Relaxed surfaces of Bi2Se3 (Pnma)

Miller indices refer to the conventional cell with roughly a = 11.8 Å, b = 4.1 Å, c = 11.6 Å. A slab's termination, or an adsorbate's site, needn't be the most stable one. Unless it was free, the lattice is the bulk crystal's, which may come from another functional.

A (100) slab (8 Bi and 12 Se atoms), relaxed in r2SCAN:
20
Lattice="4.0576 0 0 0 11.3375 0 0 0 25.3148" pbc="T T F"
Se 3.043 9.227 6.631
Se 1.014 6.053 7.623
Bi 1.014 10.86 7.664
Se 3.043 1.614 8.884
Bi 3.043 7.42 8.893
Bi 1.014 3.782 9.819
Se 1.014 9.745 10.097
Se 3.043 5.269 11.055
Bi 3.043 0.444 11.342
Se 1.014 2.268 12.17
Se 3.043 7.937 13.145
Bi 1.014 6.113 13.972
Se 1.014 10.938 14.26
Se 3.043 4.076 15.218
Bi 3.043 9.451 15.496
Bi 1.014 1.751 16.422
Se 1.014 7.283 16.431
Se 3.043 0.384 17.691
Bi 3.043 5.191 17.651
Se 1.014 3.558 18.683

A (100) slab with H added as an adsorbate (16 Bi, 1 H and 24 Se atoms), relaxed in r2SCAN with the first 20 atoms held:
41
Lattice="8.1151 0 0 0 11.3375 0 0 0 25.3148" pbc="T T F"
Se 3.043 9.227 5.381
Se 7.101 9.227 5.381
Se 1.014 6.053 6.373
Se 5.072 6.053 6.373
Bi 1.014 10.86 6.414
Bi 5.072 10.86 6.414
Se 3.043 1.614 7.634
Se 7.101 1.614 7.634
Bi 3.043 7.42 7.643
Bi 7.101 7.42 7.643
Bi 1.014 3.782 8.569
Bi 5.072 3.782 8.569
Se 1.014 9.745 8.847
Se 5.072 9.745 8.847
Se 3.043 5.269 9.805
Se 7.101 5.269 9.805
Bi 3.043 0.444 10.092
Bi 7.101 0.444 10.092
Se 1.014 2.268 10.92
Se 5.072 2.268 10.92
Se 2.984 7.862 11.863
Se 7.042 7.924 11.897
Bi 0.913 6.021 12.613
Bi 5.046 6.02 12.613
Se 0.968 10.931 13.072
Se 5.004 10.928 13.07
Se 2.985 4.035 13.917
Se 7.045 3.921 13.973
Bi 2.986 9.279 14.146
Bi 7.047 9.452 14.257
Bi 0.881 1.79 15.146
Bi 5.089 1.787 15.134
Se 0.94 7.195 15.094
Se 5.03 7.193 15.092
Bi 2.989 5.221 16.318
Bi 7.043 5.191 16.362
Se 2.986 0.333 16.527
Se 7.04 0.412 16.454
Se 0.966 3.582 17.418
Se 5.006 3.58 17.412
H 2.985 1.343 17.595

A (100) slab with H added as an adsorbate (16 Bi, 1 H and 24 Se atoms), relaxed in r2SCAN+rVV10 with the first 20 atoms held:
41
Lattice="8.2412 0 0 0 11.5408 0 0 0 25.6113" pbc="T T F"
Se 3.09 7.944 5.861
Se 7.211 7.944 5.861
Bi 1.03 6.273 6.782
Bi 5.151 6.273 6.782
Se 1.03 11.027 6.852
Se 5.151 11.027 6.852
Se 3.09 4.139 7.92
Se 7.211 4.139 7.92
Bi 3.09 9.718 8.14
Bi 7.211 9.718 8.14
Bi 1.03 1.979 8.828
Bi 5.151 1.979 8.828
Se 1.03 7.312 9.236
Se 5.151 7.312 9.236
Se 3.09 0.532 10.079
Se 7.211 0.532 10.079
Bi 3.09 5.31 10.395
Bi 7.211 5.31 10.395
Se 1.03 3.469 11.181
Se 5.151 3.469 11.181
Se 3.093 9.309 11.901
Se 7.214 9.247 11.951
Bi 1.005 11.16 12.622
Bi 5.182 11.158 12.621
Se 1.072 6.297 13.115
Se 5.116 6.299 13.113
Se 3.092 1.569 13.85
Se 7.215 1.64 13.882
Bi 3.093 7.949 14.211
Bi 7.215 7.709 14.287
Bi 0.948 3.872 14.94
Bi 5.237 3.876 14.933
Se 1.012 9.983 15.125
Se 5.175 9.985 15.126
Bi 3.095 0.443 16.268
Bi 7.213 0.474 16.303
Se 7.212 5.196 16.274
Se 3.092 5.253 16.275
Se 1.042 2.133 17.237
Se 5.145 2.134 17.233
H 3.098 4.305 17.402

A (100) slab with H added as an adsorbate (16 Bi, 1 H and 24 Se atoms), relaxed in r2SCAN+rVV10 with the first 20 atoms held:
41
Lattice="8.2412 0 0 0 11.5408 0 0 0 25.6113" pbc="T T F"
Se 3.09 7.944 5.861
Se 7.211 7.944 5.861
Bi 1.03 6.273 6.782
Bi 5.151 6.273 6.782
Se 1.03 11.027 6.852
Se 5.151 11.027 6.852
Se 3.09 4.139 7.92
Se 7.211 4.139 7.92
Bi 3.09 9.718 8.14
Bi 7.211 9.718 8.14
Bi 1.03 1.979 8.828
Bi 5.151 1.979 8.828
Se 1.03 7.312 9.236
Se 5.151 7.312 9.236
Se 3.09 0.532 10.079
Se 7.211 0.532 10.079
Bi 3.09 5.31 10.395
Bi 7.211 5.31 10.395
Se 1.03 3.469 11.181
Se 5.151 3.469 11.181
Se 7.267 9.343 11.876
Se 3.147 9.255 11.959
Bi 1.131 11.175 12.641
Bi 5.181 11.179 12.64
Se 1.053 6.269 13.134
Se 5.242 6.271 13.134
Se 7.266 1.568 13.88
Se 3.146 1.664 13.907
Bi 7.265 7.934 14.15
Bi 3.143 7.716 14.29
Bi 1.159 3.876 15.032
Bi 5.133 3.882 15.031
Se 1.104 9.964 15.122
Se 5.193 9.965 15.119
H 7.271 6.269 16.01
Bi 7.265 0.412 16.284
Bi 3.146 0.456 16.307
Se 3.145 5.207 16.338
Se 7.268 4.935 16.654
Se 1.08 2.084 17.281
Se 5.213 2.086 17.28

A (100) slab with H added as an adsorbate (16 Bi, 1 H and 24 Se atoms), relaxed in r2SCAN+rVV10 with the first 20 atoms held:
41
Lattice="8.2412 0 0 0 11.5408 0 0 0 25.6113" pbc="T T F"
Se 3.09 7.944 5.861
Se 7.211 7.944 5.861
Bi 1.03 6.273 6.782
Bi 5.151 6.273 6.782
Se 1.03 11.027 6.852
Se 5.151 11.027 6.852
Se 3.09 4.139 7.92
Se 7.211 4.139 7.92
Bi 3.09 9.718 8.14
Bi 7.211 9.718 8.14
Bi 1.03 1.979 8.828
Bi 5.151 1.979 8.828
Se 1.03 7.312 9.236
Se 5.151 7.312 9.236
Se 3.09 0.532 10.079
Se 7.211 0.532 10.079
Bi 3.09 5.31 10.395
Bi 7.211 5.31 10.395
Se 1.03 3.469 11.181
Se 5.151 3.469 11.181
Se 3.111 9.307 11.985
Se 7.207 9.322 12.013
Bi 5.157 11.183 12.599
Bi 1.051 11.129 12.817
Se 0.978 6.33 13.007
Se 5.195 6.325 13.034
Se 7.213 1.626 13.948
Se 3.098 1.647 13.968
Bi 3.051 7.591 14.242
Bi 7.227 7.707 14.331
Bi 1.011 4.012 14.951
Bi 5.167 4.017 14.982
Se 5.182 10.011 15.238
Se 1.07 9.967 15.289
H 3.673 9.95 15.268
Se 3.076 5.303 16.257
Se 7.225 5.321 16.287
Bi 7.239 0.662 16.431
Bi 3.054 0.743 16.476
Se 5.173 2.323 17.336
Se 1.006 2.357 17.334

A (100) slab with CO added as an adsorbate (16 Bi, 1 C, 1 O and 24 Se atoms), relaxed in r2SCAN+rVV10 with the first 20 atoms held:
42
Lattice="8.2412 0 0 0 11.5408 0 0 0 25.6113" pbc="T T F"
Se 3.09 7.944 5.861
Se 7.211 7.944 5.861
Bi 1.03 6.273 6.782
Bi 5.151 6.273 6.782
Se 1.03 11.027 6.852
Se 5.151 11.027 6.852
Se 3.09 4.139 7.92
Se 7.211 4.139 7.92
Bi 3.09 9.718 8.14
Bi 7.211 9.718 8.14
Bi 1.03 1.979 8.828
Bi 5.151 1.979 8.828
Se 1.03 7.312 9.236
Se 5.151 7.312 9.236
Se 3.09 0.532 10.079
Se 7.211 0.532 10.079
Bi 3.09 5.31 10.395
Bi 7.211 5.31 10.395
Se 1.03 3.469 11.181
Se 5.151 3.469 11.181
Se 3.066 9.236 11.927
Se 7.189 9.234 11.933
Bi 1.004 11.093 12.697
Bi 5.126 11.072 12.719
Se 1.005 6.297 13.035
Se 5.129 6.303 13.036
Se 3.066 1.534 13.874
Se 7.19 1.54 13.871
Bi 3.067 7.747 14.276
Bi 7.194 7.749 14.292
Bi 1.008 3.942 14.969
Bi 5.133 3.939 14.957
Se 1.001 9.923 15.162
Se 5.124 9.904 15.193
Bi 3.068 0.493 16.329
Bi 7.189 0.498 16.325
Se 3.077 5.24 16.257
Se 7.185 5.243 16.259
Se 1.007 2.166 17.248
Se 5.127 2.167 17.241
C 1.785 8.103 17.849
O 2.672 8.655 18.277
